Relaxed structures from a DFT study of one impact of a neutral 25 eV Ar atom on Si(100)-(2×1), with one F on each dimer atom; incident along the normal, on a line that passes 1.31 Å from Si 2.5 Å below the top and 0.63 Å from Si 3.9 Å below the top

They can include metastable forms, forms that only their symmetry keeps from distorting, and reference structures, such as a clean host or a free molecule. Many lattices were held, and may come from another functional. Learned potentials proposed many of the starting structures, and made any amorphous part.

A slab after an impact (1 Ar, 16 F, 32 H and 144 Si atoms), relaxed in r2SCAN with the first 64 atoms held:
193
Lattice="10.8715 10.8715 0 -10.8715 10.8715 0 0 0 27.2" pbc="T T F"
H 0.805 0.805 2.004
H 1.912 1.912 2.004
H -1.914 3.522 2
H 3.523 3.523 2.004
H -0.804 4.632 2
H 4.63 4.63 2.004
H -4.63 6.241 2.004
H 0.804 6.24 2
H 6.241 6.241 2.004
H -3.523 7.348 2.004
H 1.914 7.35 2
H 7.348 7.348 2.004
H -7.35 8.957 2
H -1.912 8.959 2.004
H 3.522 8.957 2
H 8.959 8.959 2.004
H -6.24 10.068 2
H -0.806 10.066 2.004
H 4.632 10.068 2
H 10.066 10.066 2.004
H -4.632 11.675 2
H 0.805 11.677 2.004
H 6.24 11.675 2
H -3.522 12.786 2
H 1.912 12.784 2.004
H 7.35 12.786 2
H -1.914 14.393 2
H 3.523 14.395 2.004
H -0.804 15.503 2
H 4.63 15.502 2.004
H 0.804 17.111 2
H 1.914 18.221 2
Si 0 0 2.927
Si -2.718 2.718 2.927
Si 2.718 2.718 2.927
Si -5.436 5.436 2.927
Si 0 5.436 2.927
Si 5.436 5.436 2.927
Si -8.154 8.154 2.927
Si -2.718 8.154 2.927
Si 2.718 8.154 2.927
Si 8.154 8.154 2.927
Si -5.436 10.872 2.927
Si 0 10.872 2.927
Si 5.436 10.872 2.927
Si -2.718 13.589 2.927
Si 2.718 13.589 2.927
Si 0 16.307 2.927
Si -1.359 1.359 4.286
Si -4.077 4.077 4.286
Si 1.359 4.077 4.286
Si -6.795 6.795 4.286
Si -1.359 6.795 4.286
Si 4.077 6.795 4.286
Si -9.513 9.513 4.286
Si -4.077 9.513 4.286
Si 1.359 9.513 4.286
Si 6.795 9.513 4.286
Si -6.795 12.231 4.286
Si -1.359 12.231 4.286
Si 4.077 12.231 4.286
Si -4.077 14.948 4.286
Si 1.359 14.948 4.286
Si -1.359 17.666 4.286
Si -0.025 2.742 5.618
Si -2.723 5.428 5.644
Si 2.718 5.443 5.638
Si -5.41 8.128 5.618
Si -0.003 8.15 5.635
Si 5.413 8.156 5.63
Si -8.152 10.872 5.626
Si -2.71 10.87 5.638
Si 2.722 10.876 5.645
Si -5.434 13.59 5.629
Si 0.003 13.566 5.63
Si 5.436 13.591 5.644
Si -2.718 16.308 5.633
Si 0.006 19.031 5.644
Si 8.188 10.857 5.688
Si 2.704 16.341 5.688
Si 1.358 1.408 6.929
Si -6.744 9.511 6.929
Si -1.382 4.068 7.014
Si -4.084 6.767 7.012
Si 1.346 6.791 6.995
Si 6.77 6.786 6.967
Si -1.361 9.499 6.995
Si 4.077 9.518 7.007
Si 1.365 12.23 7.008
Si 6.793 12.229 7.012
Si -4.058 12.253 6.978
Si -1.367 14.923 6.966
Si 4.073 14.945 7.016
Si -6.77 14.967 6.978
Si 1.363 17.765 7.076
Si -1.259 20.387 7.076
Si 2.727 2.732 8.277
Si 8.117 8.141 8.308
Si 2.696 8.16 8.345
Si 0.009 10.848 8.347
Si -5.419 10.877 8.277
Si -0.009 16.268 8.307
Si -0.015 5.429 8.356
Si -2.721 8.131 8.351
Si -8.081 8.314 8.421
Si -10.707 10.941 8.423
Si 5.44 10.875 8.381
Si -2.749 13.614 8.37
Si 2.718 13.592 8.391
Si 8.145 13.568 8.397
Si -5.41 16.274 8.371
Si 5.419 16.294 8.397
Si -1.939 17.081 9.314
Si 4.066 6.778 9.64
Si -6.993 12.029 9.573
Si -1.376 12.217 9.64
Si -1.321 1.326 9.728
Si 1.353 4.034 9.66
Si -6.827 6.825 9.727
Si -1.357 6.791 9.736
Si -4.118 9.495 9.653
Si 6.834 9.506 9.712
Si -8.741 10.279 9.693
Si 1.344 14.983 9.722
Si 1.342 9.492 9.753
Si 4.049 12.2 9.765
Si -4.209 14.814 9.825
Si 6.777 14.925 9.782
Ar -0.021 18.999 10.21
Si 2.706 5.41 10.964
Si 5.419 8.142 10.969
Si -2.737 10.841 10.952
Si -0.027 13.572 10.987
Si 0.018 2.688 11.065
Si -2.706 5.439 11.105
Si -0.008 8.136 11.137
Si -5.461 8.162 11.062
Si 2.683 10.836 11.147
Si 8.232 10.814 11.108
Si -5.661 13.359 11.146
Si 5.397 13.549 11.142
Si 2.659 16.381 11.109
Si -2.838 16.181 11.263
Si -8.783 10.234 12.068
Si -1.349 4.059 12.424
Si 3.954 4.057 12.436
Si 1.386 6.724 12.41
Si -4.088 6.798 12.419
Si 4.081 9.428 12.423
Si -1.423 9.528 12.406
Si -4.097 12.082 12.414
Si 1.275 12.232 12.424
Si 6.801 12.163 12.443
Si 4.009 14.951 12.443
Si 6.7 6.854 12.459
Si -1.316 14.846 12.493
Si 1.135 1.424 12.752
Si -6.725 9.271 12.753
Si 9.363 9.714 12.958
Si 1.561 17.508 12.961
Si 0.592 19.611 13.053
Si 0.43 4.978 13.649
Si 4.898 5.883 13.612
Si 3.191 7.605 13.616
Si -3.165 8.57 13.648
Si -0.547 11.334 13.611
Si -2.295 13.017 13.616
Si 2.154 3.291 13.746
Si -4.857 10.291 13.744
Si 5.824 10.384 13.661
Si 8.419 13.307 13.705
Si 2.231 13.97 13.663
Si 5.163 16.562 13.701
Si 7.475 8.638 13.814
Si 0.482 15.623 13.826
Si -0.772 0.813 14.015
Si -7.338 7.369 14.023
F 0.018 5.408 15.142
F 5.302 5.544 15.132
F 2.836 7.973 15.14
F -2.717 8.146 15.134
F 5.397 10.828 15.147
F -0.164 10.976 15.132
F -2.708 13.334 15.136
F 2.683 13.53 15.143
F 7.87 13.86 15.11
F 5.741 15.991 15.088
F 2.594 3.102 15.281
F 7.625 8.151 15.34
F -5.045 10.735 15.279
F -0.003 15.78 15.352
F -0.406 0.653 15.572
F -7.504 7.748 15.577
